Relaxed point defects in Bi7Ta3O18 (C2/m)

Each is one defect in a periodic cell, named by the atoms that it adds and removes. Nearby atoms may have rearranged, and its site needn't be the most stable one. Unless it was free, the lattice is the bulk crystal's, which may come from another functional.

F in place of one O atom (Bi28FO71Ta12, charge +1), loosely relaxed in r2SCAN:
112
Lattice="0.4301 -7.6121 -6.6462 0.4301 7.6121 -6.6462 16.145 -3.8061 0.0061" pbc="T T T"
Ta 8.838 -1.899 -13.218
O 10.768 -2.24 -12.741
Bi 2.466 0.031 -12.324
O 4.562 -0.009 -12.236
Bi 12.137 -3.805 -12.082
O 8.432 -1.563 -11.277
O 3.071 -2.186 -11.219
Bi 5.444 -1.886 -11.103
O 13.015 -1.639 -10.966
Ta 15.056 -5.709 -10.798
Ta 15.06 -1.906 -10.793
O 14.615 -3.799 -10.432
O 6.579 -3.804 -10.094
Bi 8.779 -3.793 -10.092
O 11.39 -3.734 -9.994
O 0.654 -1.674 -10.006
O 0.656 1.702 -10.015
O 6.161 0.023 -9.914
O 10.885 0.02 -9.945
Bi 8.611 0.008 -9.75
O 2.854 0.013 -9.611
Ta 2.43 -1.896 -9.22
Ta 2.448 1.923 -9.231
O 4.46 -5.391 -9.031
O 4.441 -2.202 -9.015
Bi 12.078 -1.913 -8.959
Bi 12.064 1.932 -8.981
O 4.432 2.239 -9.022
Bi 12.128 -5.684 -8.887
O 2.129 -3.798 -8.869
O 2.08 3.817 -8.865
O 14.421 -5.979 -8.768
O 14.44 -1.548 -8.778
O 14.434 1.554 -8.781
O 8.798 -5.336 -8.467
O 8.908 -2.283 -8.439
O 8.878 2.303 -8.408
Bi 5.686 -3.813 -7.933
Bi 5.17 -0.001 -7.873
Bi 5.711 3.816 -7.903
O 12.948 -3.789 -7.769
Bi 15.052 -3.807 -7.663
O 2.186 -6.091 -7.381
O 2.14 -1.508 -7.379
Bi 15.097 0.017 -7.392
O 2.155 1.529 -7.382
O 2.122 6.136 -7.399
Bi 14.839 -7.606 -7.274
O 12.757 -7.596 -7.208
O 6.549 -1.527 -7.086
O 6.492 1.579 -7.054
O 6.509 -6.058 -7.003
F 13.016 -0.012 -7.008
O 8.959 -7.607 -6.81
O 8.954 0.019 -6.738
Ta 8.429 -5.698 -6.585
Ta 8.422 -1.899 -6.576
Ta 8.413 1.921 -6.576
O 7.914 3.822 -6.257
O 4.291 -3.77 -6.167
O 7.973 -3.799 -6.246
O 10.36 -5.378 -6.082
Bi 2.222 -3.795 -6.051
O 4.317 3.828 -6.145
O 14.931 -9.892 -6.001
O 14.913 -5.325 -6.005
O 14.965 -2.26 -5.99
O 14.937 2.245 -6.014
Bi 2.248 3.795 -6.009
O 10.319 -2.197 -5.944
O 10.206 2.241 -5.796
Bi 2.082 0.044 -5.633
O 4.183 -0.013 -5.595
Bi 11.228 -7.603 -5.455
Bi 11.734 -3.79 -5.456
Bi 11.196 -0.011 -5.337
O 14.863 -7.608 -4.558
O 7.991 -6.037 -4.641
O 2.63 -5.414 -4.584
O 2.64 -2.198 -4.573
O 7.899 -1.583 -4.646
O 7.695 1.555 -4.646
O 2.54 2.189 -4.585
O 14.917 0 -4.5
Bi 5.301 1.845 -4.464
Bi 5.045 -5.728 -4.439
Bi 5.009 -1.904 -4.444
O 12.584 -5.984 -4.315
O 12.599 -1.596 -4.291
O 12.603 1.611 -4.289
Ta 14.628 -5.698 -4.15
Ta 14.642 -1.9 -4.134
O 14.166 -3.811 -3.774
O 6.122 -3.838 -3.455
Bi 8.308 -3.783 -3.481
O 10.946 -3.855 -3.369
O 0.223 -1.69 -3.38
O 16.343 -2.131 -3.288
O 10.422 0.001 -3.348
O 5.749 -0.016 -3.221
Bi 8.137 -0.037 -3.083
O 2.421 0.005 -2.997
Ta 2.01 -1.898 -2.581
Ta 2.042 1.926 -2.602
O 4.001 -2.207 -2.366
Bi 11.694 -1.923 -2.238
O 13.97 -1.625 -2.114
O 8.311 -2.25 -1.829
Bi 4.731 0.023 -1.19
O 12.503 -3.806 -1.12
Bi 14.604 -3.783 -1.031
O 6.061 -1.517 -0.33

F in place of one O atom (Bi28FO71Ta12, charge -1), loosely relaxed in r2SCAN:
112
Lattice="0.4301 -7.6121 -6.6462 0.4301 7.6121 -6.6462 16.145 -3.8061 0.0061" pbc="T T T"
Ta 8.855 -1.915 -13.25
O 10.741 -2.32 -12.804
Bi 2.471 0.019 -12.339
O 4.564 -0.042 -12.234
Bi 12.109 -3.904 -12.078
O 8.479 -1.554 -11.322
O 3.049 -2.212 -11.23
Bi 5.409 -1.936 -11.142
O 13.036 -1.617 -10.994
Ta 15.057 -1.945 -10.778
Ta 15.063 -5.728 -10.736
O 14.61 -3.823 -10.37
O 6.598 -3.84 -10.115
Bi 8.82 -3.824 -10.137
O 0.671 -1.667 -9.969
O 0.684 1.666 -10.019
O 11.404 -3.756 -9.941
O 10.914 -0.065 -9.911
O 6.185 -0.015 -9.931
Bi 8.655 -0.037 -9.769
O 2.885 -0.009 -9.611
Ta 2.45 -1.913 -9.226
Ta 2.45 1.9 -9.239
O 4.475 -5.383 -9.055
O 4.458 -2.23 -9.035
Bi 12.025 2.017 -9.024
O 4.459 2.184 -9.041
Bi 12.083 -5.703 -8.864
O 2.135 -3.814 -8.857
Bi 12.14 -1.914 -8.9
O 2.197 3.801 -8.875
O 14.418 -1.683 -8.786
O 14.291 1.603 -8.781
O 14.445 -5.983 -8.701
O 8.864 -5.355 -8.524
O 8.825 -2.27 -8.525
O 9.04 2.329 -8.361
Bi 5.735 -3.831 -7.942
Bi 5.204 -0.029 -7.894
Bi 5.704 3.819 -7.895
O 12.958 -3.826 -7.683
Bi 15.064 -3.843 -7.635
O 2.238 -6.098 -7.373
O 2.173 -1.531 -7.378
O 2.187 1.514 -7.383
O 2.161 6.134 -7.396
Bi 14.855 -7.631 -7.251
O 12.78 -7.608 -7.155
O 6.545 -6.035 -7.06
Bi 14.609 -0.109 -7.147
O 6.518 1.576 -7.118
O 6.573 -1.53 -7.043
O 8.93 -7.629 -6.915
O 8.966 0.023 -6.792
F 12.177 1.7 -6.783
Ta 8.485 -5.714 -6.613
Ta 8.485 -1.9 -6.618
Ta 8.429 1.919 -6.591
O 8.024 -3.808 -6.292
O 7.826 3.821 -6.323
O 10.403 -5.383 -6.162
O 4.304 -3.782 -6.19
O 10.418 -2.229 -6.198
O 4.282 3.826 -6.172
Bi 2.233 -3.817 -6.079
Bi 2.168 3.78 -6.086
O 14.936 -9.934 -5.978
O 14.977 -5.337 -5.937
O 15 -2.329 -5.91
O 14.901 2.301 -5.92
Bi 2.081 0.044 -5.641
O 4.179 -0.029 -5.602
Bi 11.781 -3.791 -5.497
O 10.001 2.321 -5.524
Bi 11.297 -7.652 -5.417
Bi 11.396 -0.032 -5.414
O 8.083 -6.08 -4.695
O 8.087 -1.628 -4.666
O 7.611 1.513 -4.674
O 2.649 -5.428 -4.592
O 2.639 -2.222 -4.574
O 2.453 2.188 -4.6
O 14.904 -7.639 -4.497
Bi 5.343 1.826 -4.477
O 12.605 -6.033 -4.439
Bi 5.043 -5.753 -4.423
Bi 4.982 -1.919 -4.441
O 14.941 -0.022 -4.406
O 12.629 -1.619 -4.3
O 12.615 1.576 -4.21
Ta 14.601 -5.751 -4.102
Ta 14.669 -1.943 -4.062
O 14.148 -3.835 -3.728
O 6.113 -3.855 -3.484
Bi 8.331 -3.77 -3.504
O 10.86 -3.7 -3.441
O 10.478 0.041 -3.362
O 16.354 -5.51 -3.303
O 16.349 -2.19 -3.205
O 5.772 -0.038 -3.23
Bi 8.219 -0.036 -3.105
O 2.445 -0.004 -3.01
Ta 1.995 -1.906 -2.581
Ta 2.071 1.915 -2.612
O 4.02 -2.178 -2.379
Bi 11.672 -1.876 -2.254
O 13.966 -1.584 -2.109
O 8.283 -2.249 -1.881
O 12.457 -3.706 -1.175
Bi 4.758 0.014 -1.208
Bi 14.546 -3.897 -1.017
O 6.038 -1.534 -0.329

F in place of one O atom (Bi28FO71Ta12, atomic moments summing to 0.7 μB), loosely relaxed in r2SCAN:
112
Lattice="0.4301 -7.6121 -6.6462 0.4301 7.6121 -6.6462 16.145 -3.8061 0.0061" pbc="T T T"
Ta 8.828 -1.909 -13.188
O 10.756 -2.252 -12.751
Bi 2.497 0.05 -12.323
O 4.594 -0.021 -12.268
Bi 12.153 -3.811 -12.086
O 3.079 -2.202 -11.236
Bi 5.426 -1.932 -11.166
O 8.448 -1.575 -11.249
O 13.017 -1.634 -11.008
Ta 15.093 -5.701 -10.772
Ta 15.082 -1.907 -10.763
O 14.599 -3.795 -10.419
O 6.572 -3.818 -10.162
Bi 8.76 -3.793 -10.093
O 11.39 -3.812 -10.016
O 0.681 -1.621 -10.001
O 10.89 0.031 -9.985
O 0.667 1.694 -9.98
O 6.221 -0.006 -9.898
Bi 8.62 -0.012 -9.722
O 2.907 0.011 -9.642
Ta 2.503 1.925 -9.263
Ta 2.457 -1.897 -9.229
O 4.457 -5.371 -9.012
O 4.457 -2.212 -9.016
Bi 12.1 -1.929 -8.975
Bi 12.082 1.939 -9.001
O 4.491 2.216 -9.031
Bi 12.163 -5.692 -8.897
O 2.122 -3.793 -8.896
O 2.203 3.818 -8.903
O 14.445 -5.968 -8.758
O 14.383 -1.582 -8.782
O 14.383 1.597 -8.786
O 8.687 -5.308 -8.419
O 8.746 -2.281 -8.431
O 8.731 2.299 -8.405
Bi 5.694 -3.832 -7.965
Bi 5.701 3.822 -7.958
Bi 5.156 -0.004 -7.882
O 12.952 -3.793 -7.739
Bi 15.057 -3.794 -7.643
F 12.404 0.035 -7.463
O 2.202 -6.082 -7.387
O 2.165 -1.484 -7.402
O 2.222 1.532 -7.397
O 2.163 6.145 -7.413
Bi 14.978 0.01 -7.282
O 12.807 -7.59 -7.182
Bi 14.877 -7.604 -7.249
O 6.441 -6.039 -6.924
O 6.488 -1.512 -6.936
O 6.436 1.559 -6.902
O 8.907 -7.601 -6.795
O 8.918 0.015 -6.739
Ta 8.406 -5.697 -6.551
Ta 8.411 1.919 -6.564
Ta 8.395 -1.901 -6.55
O 4.318 -3.752 -6.191
O 7.957 -3.792 -6.175
O 7.925 3.817 -6.195
O 4.332 3.853 -6.185
Bi 2.242 -3.815 -6.053
Bi 2.235 3.791 -6.076
O 14.968 -9.886 -5.978
O 10.278 -5.368 -5.979
O 14.94 -5.33 -5.987
O 10.317 -2.2 -6.014
O 14.97 2.291 -5.972
O 15.021 -2.29 -5.946
O 10.224 2.227 -5.865
Bi 2.082 0.074 -5.654
O 4.18 -0.01 -5.624
Bi 11.263 -7.608 -5.447
Bi 11.726 -3.771 -5.443
Bi 11.214 -0.015 -5.326
O 7.822 -6.049 -4.614
O 2.615 -5.419 -4.605
O 2.662 -2.2 -4.584
O 7.967 -1.59 -4.587
O 7.741 1.563 -4.599
Bi 5.395 1.813 -4.567
O 2.503 2.196 -4.607
O 14.876 -7.61 -4.544
Bi 5.244 -5.786 -4.496
Bi 5.016 -1.914 -4.512
O 12.591 -5.996 -4.357
O 14.967 0.002 -4.407
O 12.621 -1.598 -4.309
O 12.629 1.597 -4.298
Ta 14.634 -5.702 -4.127
Ta 14.677 -1.908 -4.101
O 14.157 -3.814 -3.767
O 6.126 -3.82 -3.525
Bi 8.307 -3.757 -3.482
O 10.945 -3.761 -3.381
O 0.237 -1.687 -3.366
O 10.434 0.02 -3.301
O 0.212 1.624 -3.26
O 5.791 -0.012 -3.246
O 2.47 0.011 -3.007
Bi 8.156 -0.044 -3.03
Ta 2.028 -1.892 -2.593
Ta 2.073 1.932 -2.614
O 4.04 -2.192 -2.366
Bi 11.72 -1.915 -2.233
O 13.985 -1.623 -2.105
O 8.244 -2.259 -1.81
Bi 4.725 0.01 -1.221
O 12.511 -3.785 -1.092
Bi 14.616 -3.799 -1.013
O 6.033 -1.524 -0.269

One O vacancy (Bi28O71Ta12, charge +2), loosely relaxed in r2SCAN:
111
Lattice="0.4301 -7.6121 -6.6462 0.4301 7.6121 -6.6462 16.145 -3.8061 0.0061" pbc="T T T"
Ta 8.87 -1.922 -13.176
O 10.774 -2.231 -12.801
Bi 2.485 0.001 -12.31
O 4.581 -0.003 -12.321
Bi 12.238 -3.735 -12.102
Bi 5.625 -1.895 -11.369
O 8.426 -1.616 -11.202
O 3.147 -2.186 -11.143
O 13.058 -1.64 -11.019
Ta 15.077 -5.698 -10.818
Ta 15.138 -1.912 -10.793
O 14.621 -3.802 -10.456
O 6.476 -3.796 -10.15
Bi 8.697 -3.787 -10.079
O 11.308 -3.822 -10.086
O 0.704 -1.634 -10.051
O 6.222 -0.115 -10.023
O 0.735 1.63 -10.036
O 10.919 0.038 -9.904
Bi 8.605 -0.011 -9.726
O 3.035 0.003 -9.438
Ta 2.426 -1.902 -9.198
Ta 2.505 1.93 -9.188
Bi 12.124 -5.699 -8.962
O 4.484 -5.387 -8.975
Bi 12.147 -1.91 -8.945
Bi 12.147 1.899 -8.919
O 4.468 2.232 -8.931
O 2.159 3.824 -8.896
O 14.442 -5.994 -8.814
O 2.191 -3.796 -8.831
O 14.452 -1.605 -8.824
O 14.451 1.612 -8.802
O 4.432 -2.12 -8.723
O 8.549 -5.338 -8.397
O 8.645 -2.326 -8.407
O 7.57 1.927 -8.053
Bi 5.177 -0.143 -8.048
Bi 5.725 3.832 -8.044
Bi 5.724 -3.792 -7.899
O 12.946 -3.798 -7.792
Bi 15.047 -3.823 -7.687
O 2.135 -6.088 -7.351
O 1.933 -1.5 -7.384
O 2.053 1.569 -7.362
O 2.155 6.097 -7.366
Bi 14.86 -7.593 -7.297
Bi 14.888 -0.01 -7.308
O 12.792 -7.594 -7.18
O 12.813 -0.043 -7.21
O 8.871 -7.617 -6.771
O 6.399 -6.019 -6.772
O 6.514 -1.528 -6.819
O 8.987 -0.017 -6.71
Ta 8.465 -1.891 -6.553
Ta 8.417 -5.714 -6.514
O 10.403 2.337 -6.476
Ta 8.554 1.931 -6.448
O 4.323 3.8 -6.207
O 10.323 -5.402 -6.07
O 4.318 -3.866 -6.149
O 10.4 -2.222 -6.113
O 8.009 3.796 -6.092
O 14.985 -9.886 -6.007
O 14.931 -5.341 -6.008
Bi 2.233 -3.862 -5.993
O 8.045 -3.799 -6.03
O 14.95 -2.279 -6.003
O 14.948 2.278 -6.022
Bi 2.251 3.847 -6.006
O 4.101 0.007 -5.78
Bi 2.001 -0.005 -5.735
Bi 11.312 -7.585 -5.413
Bi 11.76 -3.837 -5.449
Bi 11.343 -0.092 -5.438
O 7.876 1.492 -4.707
O 7.928 -6.043 -4.559
Bi 5.151 -5.75 -4.612
O 2.685 -5.466 -4.557
O 2.667 -2.18 -4.578
Bi 5.019 -1.809 -4.565
O 14.949 -7.613 -4.508
O 8.08 -1.663 -4.53
O 14.928 0.002 -4.523
O 2.667 2.239 -4.519
O 12.616 -1.611 -4.351
O 12.619 1.626 -4.357
Bi 4.973 1.926 -4.397
O 12.63 -6.011 -4.341
Ta 14.648 -1.904 -4.157
Ta 14.666 -5.703 -4.147
O 14.193 -3.802 -3.793
O 6.057 -3.739 -3.603
Bi 8.228 -3.684 -3.593
O 10.918 -3.79 -3.399
O 0.274 -1.641 -3.376
O 5.759 0.01 -3.281
O 10.453 0.02 -3.302
O 0.25 1.681 -3.338
Bi 8.201 -0.019 -3.04
O 2.513 0.023 -2.912
Ta 2.042 -1.891 -2.58
Ta 2.001 1.906 -2.563
O 4.045 -2.185 -2.348
Bi 11.698 -1.922 -2.266
O 13.988 -1.604 -2.163
O 8.087 -2.27 -1.782
Bi 4.758 0.001 -1.222
O 12.534 -3.774 -1.106
Bi 14.634 -3.789 -1.039
O 5.99 -1.546 -0.125

One O vacancy (Bi28O71Ta12, charge +1, atomic moments summing to 0.7 μB), loosely relaxed in r2SCAN:
111
Lattice="0.4301 -7.6121 -6.6462 0.4301 7.6121 -6.6462 16.145 -3.8061 0.0061" pbc="T T T"
O 10.888 -2.254 -12.843
Bi 2.413 -0.016 -12.314
O 4.51 -0.011 -12.252
Bi 12.278 -3.766 -12.067
O 8.559 -1.553 -11.421
O 3.027 -2.198 -11.179
Bi 5.345 -1.913 -11.1
O 12.927 -1.611 -10.84
Ta 15.025 -5.704 -10.661
Ta 14.947 -1.889 -10.637
Bi 8.783 -3.829 -10.222
O 14.584 -3.801 -10.219
O 6.567 -3.792 -10.036
O 11.279 -3.789 -10.024
O 6.052 -0.011 -10.015
O 0.65 1.699 -9.984
O 0.654 -1.67 -9.916
Bi 8.577 -0.001 -9.863
O 10.799 0 -9.857
O 2.866 -0.001 -9.515
Ta 2.423 -1.905 -9.172
Ta 2.388 1.898 -9.194
O 4.448 -5.394 -9.001
O 4.45 -2.191 -9
O 4.447 2.17 -8.991
Bi 12.027 -5.695 -8.855
Bi 11.693 -1.981 -8.865
Bi 11.692 1.988 -8.87
O 2.149 -3.807 -8.78
O 2.175 3.805 -8.788
O 14.357 -5.997 -8.664
O 8.962 -5.391 -8.626
O 9.327 -2.278 -8.599
O 14.44 -1.599 -8.643
O 14.434 1.607 -8.641
O 9.327 2.283 -8.592
Bi 5.325 0.004 -7.955
Bi 5.743 -3.805 -7.905
Bi 5.71 3.803 -7.915
O 12.797 -3.837 -7.723
Bi 14.912 -3.79 -7.608
O 6.862 -1.529 -7.488
O 6.86 1.523 -7.489
O 2.116 -6.082 -7.314
O 2.133 -1.543 -7.309
O 2.093 1.539 -7.324
O 2.08 6.077 -7.329
Bi 14.754 -7.614 -7.161
O 6.636 -6.035 -7.16
Bi 14.746 0.004 -7.185
O 12.673 -7.613 -7.142
O 9.052 -7.614 -6.969
O 9.223 0.002 -6.854
Ta 8.555 -5.712 -6.709
Ta 8.607 -1.895 -6.687
Ta 8.602 1.899 -6.688
O 8.099 -3.79 -6.449
O 8.094 3.79 -6.444
O 10.467 -5.355 -6.217
O 4.244 -3.796 -6.159
O 4.226 3.788 -6.165
O 10.512 -2.22 -6.11
O 10.506 2.22 -6.093
Bi 2.149 3.785 -6.067
Bi 2.175 -3.793 -6.041
O 14.735 -9.899 -5.863
O 14.735 -5.318 -5.861
O 14.811 -2.327 -5.852
O 14.816 2.333 -5.851
Bi 2.009 0.007 -5.663
O 4.108 0.007 -5.565
Bi 11.27 -7.616 -5.357
Bi 11.847 -3.842 -5.429
Bi 11.384 0.01 -5.423
O 8.005 1.558 -4.852
O 8.144 -6.061 -4.777
O 8.018 -1.563 -4.849
O 2.62 -5.414 -4.527
O 2.621 -2.192 -4.524
O 2.599 2.186 -4.526
O 14.808 -7.61 -4.397
Bi 4.919 -5.708 -4.442
Bi 4.932 -1.886 -4.394
Bi 4.926 1.89 -4.406
O 14.88 0.002 -4.338
O 12.494 -5.999 -4.192
O 12.579 -1.615 -4.228
O 12.582 1.618 -4.23
Ta 14.509 -5.72 -3.993
Ta 14.587 -1.903 -4.017
Bi 8.347 -3.781 -3.571
O 14.153 -3.807 -3.571
O 10.413 0.005 -3.539
O 6.124 -3.822 -3.398
O 10.838 -3.819 -3.385
O 0.214 -1.7 -3.333
O 5.7 0.006 -3.283
Bi 8.19 0.005 -3.256
O 0.217 1.673 -3.264
O 2.44 -0.002 -2.876
Ta 1.946 -1.9 -2.547
Ta 1.98 1.9 -2.523
O 4.017 -2.202 -2.347
Bi 11.591 -1.91 -2.214
O 8.531 -2.226 -1.973
O 13.923 -1.611 -2.019
Bi 4.827 -0.004 -1.205
O 12.359 -3.769 -1.081
Bi 14.474 -3.816 -0.966
O 6.201 -1.574 -0.509
Ta 8.118 -1.903 -0.062

One O vacancy (Bi28O71Ta12), relaxed in r2SCAN:
111
Lattice="0.4301 -7.6121 -6.6462 0.4301 7.6121 -6.6462 16.145 -3.8061 0.0061" pbc="T T T"
Ta 8.826 -1.915 -13.169
O 10.768 -2.242 -12.768
O 4.561 0.015 -12.374
Bi 2.454 0.016 -12.294
Bi 12.258 -3.706 -12.056
O 3.088 -2.169 -11.236
Bi 5.492 -1.884 -11.172
O 8.445 -1.606 -11.212
O 13.028 -1.629 -10.996
Ta 15.1 -5.709 -10.792
Ta 15.11 -1.906 -10.784
O 14.61 -3.806 -10.468
O 6.51 -3.834 -10.236
Bi 8.691 -3.774 -10.084
O 0.695 1.686 -10.054
O 11.366 -3.799 -10.037
O 0.683 -1.689 -10.041
O 6.232 -0.016 -9.97
O 10.918 0.015 -9.899
Bi 8.585 -0.009 -9.695
O 2.856 0.003 -9.64
Ta 2.486 -1.897 -9.195
Ta 2.506 1.905 -9.216
O 4.425 -2.278 -9.005
Bi 12.14 -5.716 -8.949
O 2.086 -3.794 -8.885
Bi 12.138 -1.905 -8.907
Bi 12.15 1.915 -8.925
O 4.437 2.197 -8.879
O 2.132 3.808 -8.912
O 14.432 -6.012 -8.809
O 4.366 -5.404 -8.758
O 14.436 -1.594 -8.819
O 14.44 1.598 -8.806
O 8.522 -5.336 -8.411
O 8.519 -2.306 -8.413
O 8.302 2.248 -8.381
Bi 5.672 -3.805 -7.982
Bi 5.686 3.865 -7.968
O 12.963 -3.784 -7.737
Bi 15.057 -3.813 -7.664
Bi 5.339 0.189 -7.711
O 1.962 -6.086 -7.37
O 2.082 -1.486 -7.383
O 2.057 1.513 -7.39
O 2.038 6.115 -7.386
Bi 14.865 -7.624 -7.284
Bi 14.886 -0.004 -7.276
O 12.792 -7.62 -7.166
O 12.818 -0.035 -7.146
O 8.857 -7.623 -6.784
O 6.392 -6.049 -6.758
O 8.839 0.01 -6.814
O 6.417 6.001 -6.812
O 6.433 -1.574 -6.673
Ta 8.402 -5.703 -6.528
Ta 8.411 -1.913 -6.516
Ta 8.612 1.954 -6.519
O 10.429 2.287 -6.285
O 4.315 -3.73 -6.173
O 10.379 -2.218 -6.193
O 4.312 3.77 -6.176
O 10.316 -5.409 -6.091
O 8.027 -3.811 -6.084
O 7.992 3.777 -6.105
O 14.929 -9.886 -6.016
O 14.948 -5.345 -6.018
Bi 2.227 -3.811 -5.986
O 14.984 -2.275 -6.013
O 14.964 2.265 -6.015
Bi 2.225 3.791 -5.973
Bi 2.008 0.046 -5.663
O 4.11 0.047 -5.718
Bi 11.277 -7.606 -5.405
Bi 11.727 -3.818 -5.449
Bi 11.36 -0.071 -5.386
Bi 5.317 1.836 -4.78
O 7.978 1.524 -4.672
O 14.905 -7.611 -4.553
O 7.926 -6.047 -4.575
Bi 5.214 -5.822 -4.625
O 2.695 -5.408 -4.564
O 2.659 -2.163 -4.564
Bi 5.056 -1.921 -4.608
O 14.893 -0.011 -4.551
O 8.158 -1.631 -4.537
O 2.589 2.197 -4.541
O 12.59 -1.63 -4.355
O 12.609 1.613 -4.351
O 12.607 -6.016 -4.342
Ta 14.647 -5.703 -4.153
Ta 14.669 -1.925 -4.142
O 14.147 -3.813 -3.833
O 6.059 -3.752 -3.586
Bi 8.244 -3.794 -3.457
O 10.92 -3.816 -3.379
O 0.243 -1.653 -3.393
O 0.218 1.631 -3.359
O 5.874 -0.006 -3.323
O 10.552 0.007 -3.224
Bi 8.196 -0.024 -3.052
O 2.494 0.009 -2.895
Ta 2.013 -1.901 -2.554
Ta 2.04 1.927 -2.542
O 3.994 -2.206 -2.273
Bi 11.697 -1.916 -2.261
O 13.977 -1.601 -2.172
O 8.137 -2.294 -1.771
Bi 4.768 0.021 -1.298
O 12.542 -3.81 -1.097
Bi 14.644 -3.808 -1.015

One Ta vacancy (Bi28O72Ta11, net moment 1 μB), relaxed in r2SCAN:
111
Lattice="0.4301 -7.6121 -6.6462 1.2904 -7.6121 -19.9386 17.0053 -19.0303 -13.2864" pbc="T T T"
O 18.49 -32.585 -36.543
O 16.178 -28.864 -35.363
Bi 16.58 -30.436 -33.89
O 12.091 -25.156 -32.741
O 16.666 -28.178 -32.553
Bi 13.424 -26.605 -31.958
O 14.31 -24.475 -30.917
Ta 16.276 -28.571 -30.698
Ta 16.336 -24.754 -30.716
O 15.858 -26.669 -30.294
O 12.006 -22.573 -29.963
Bi 9.945 -22.663 -29.834
Bi 13.402 -24.692 -28.853
Bi 13.318 -20.939 -28.9
O 15.686 -24.425 -28.708
O 10.142 -20.918 -28.427
Bi 6.91 -19.065 -27.888
Bi 16.271 -26.669 -27.636
O 3.392 -16.674 -27.363
O 14.09 -22.797 -27.077
O 9.282 -19.006 -26.458
Ta 9.638 -20.956 -26.328
O 16.293 -25.158 -25.885
O 11.497 -20.625 -25.814
Bi 3.349 -15.105 -25.57
O 5.448 -15.302 -25.419
Bi 12.69 -22.788 -25.312
O 9.441 -16.426 -24.831
O 16.233 -22.856 -24.404
O 13.928 -21.3 -24.384
Bi 6.111 -17.234 -24.444
O 13.914 -24.416 -24.268
Ta 15.922 -24.761 -24.073
O 12.129 -18.882 -23.254
O 17.62 -24.995 -23.169
Bi 9.573 -19.01 -23.143
O 7.401 -15.123 -23.133
O 3.722 -15.207 -22.921
Ta 3.319 -13.298 -22.528
O 10.377 -20.805 -22.316
O 5.231 -12.954 -22.229
O 2.931 -11.396 -22.196
O 15.25 -24.404 -22.072
O 15.377 -21.239 -22.053
Bi 12.555 -20.818 -22.037
O 9.717 -16.696 -21.996
Bi 6.121 -15.252 -21.164
O 8.823 -18.858 -21.019
O 13.743 -18.842 -20.962
O 2.97 -13.682 -20.668
Bi 15.682 -22.801 -20.618
O 13.583 -23.046 -20.531
O 7.331 -13.658 -20.321
O 7.314 -16.825 -20.212
Ta 9.331 -17.207 -20.019
O 11.878 -20.734 -19.903
O 11.231 -17.669 -19.905
O 9.588 -15.292 -19.655
O 5.086 -11.263 -19.438
O 15.601 -20.568 -19.297
Bi 3.007 -11.434 -19.329
O 4.985 -15.314 -18.989
Bi 12.592 -19.036 -18.879
O 9.029 -17.841 -18.243
O 8.478 -13.348 -17.916
O 3.34 -13.022 -17.908
O 3.485 -9.849 -17.856
O 15.73 -22.843 -17.788
Bi 6.092 -13.392 -17.714
O 13.414 -21.259 -17.552
Ta 15.448 -20.937 -17.419
O 14.996 -19.041 -17.04
O 11.282 -19.379 -16.903
O 1.112 -9.279 -16.707
O 6.893 -11.549 -16.629
O 11.435 -15.308 -16.478
O 6.585 -15.143 -16.519
Bi 9.297 -15.207 -16.118
Ta 2.793 -9.489 -15.865
O 4.869 -13.02 -15.735
O 4.868 -9.78 -15.684
Bi 12.6 -17.042 -15.473
O 2.589 -11.412 -15.522
O 9.427 -17.646 -15.343
Bi 6.134 -11.494 -14.546
O 13.342 -19.064 -14.416
Bi 15.435 -19.095 -14.269
O 2.475 -9.088 -14.051
O 9.724 -15.483 -14.03
O 6.514 -13.456 -13.531
Ta 8.911 -17.101 -13.305
Bi 2.661 -11.437 -12.669
O 4.769 -11.332 -12.726
O 15.368 -17.575 -12.595
Bi 11.617 -15.125 -12.256
Bi 2.447 -7.542 -12.34
Bi 5.873 -13.369 -11.352
O 8.296 -13.376 -11.173
O 3.087 -9.826 -11.238
Bi 5.34 -9.488 -11.148
Bi 8.767 -11.603 -9.998
O 6.657 -11.521 -10.044
O 2.876 -7.604 -9.671
Ta 2.433 -5.698 -9.261
Ta 2.39 -9.502 -9.224
O 4.402 -9.837 -9.038
Bi 5.144 -7.598 -7.908
O 2.278 -6.083 -7.372
O 6.674 -9.041 -7.266
O 2.531 -5.413 -4.604
O 0.234 -1.658 -3.454

One interstitial He atom (Bi14HeO36Ta6), relaxed in r2SCAN with the lattice free:
57
Lattice="-0.526 -0.0028 6.6478 0.0075 7.6182 -0.0027 -16.3178 11.4111 0.2111" pbc="T T T"
O -5.987 9.154 0.138
O -5.97 6.069 0.156
O -1.725 1.476 0.828
O -1.781 6.1 0.797
O -12.58 15.243 0.774
Bi -14.623 15.233 0.856
Bi -14.854 11.432 1.204
Bi -4.809 7.629 1.25
Bi -5.265 3.813 1.37
O -12.794 11.408 1.378
He -10.134 11.468 1.359
O -8.126 12.946 1.747
O -8.111 9.915 1.764
O -1.755 3.805 2.325
O -4.054 5.372 2.338
O -4.061 9.843 2.363
O -14.241 13.64 2.409
O -14.209 16.834 2.404
Bi -11.995 9.536 2.494
Bi -11.98 13.347 2.527
Ta -2.081 1.897 2.619
Ta -2.127 5.689 2.648
O -2.519 7.614 3.061
Bi -8.338 7.657 3.081
O -6.028 7.582 3.152
O -0.309 1.691 3.45
O -0.266 5.961 3.352
O -10.702 7.579 3.542
Bi -8.333 11.358 3.472
O -11.199 11.427 3.578
O -6.206 11.483 3.593
O -14.396 11.434 4.086
Ta -14.884 13.325 4.396
Ta -14.896 17.16 4.375
O -8.095 9.241 4.542
O -2.751 2.247 4.62
Bi -5.569 5.883 4.578
O -7.875 6.081 4.58
O -12.814 9.259 4.575
O -12.822 13.622 4.565
O -2.593 5.422 4.652
Bi -5.047 9.609 4.665
O -15.093 15.243 4.779
Bi -11.839 11.417 5.586
Bi -11.476 15.257 5.582
Bi -2.171 7.511 5.703
O -4.247 7.675 5.663
O -10.34 13.016 5.986
Bi -2.33 3.817 6.075
O -10.388 9.843 6.085
O -8.049 11.431 6.095
O -4.416 3.684 6.223
O -15.244 17.514 6.232
O -15.186 12.98 6.259
Ta -8.482 9.532 6.526
Ta -8.52 5.7 6.566
O -8.948 7.622 6.752
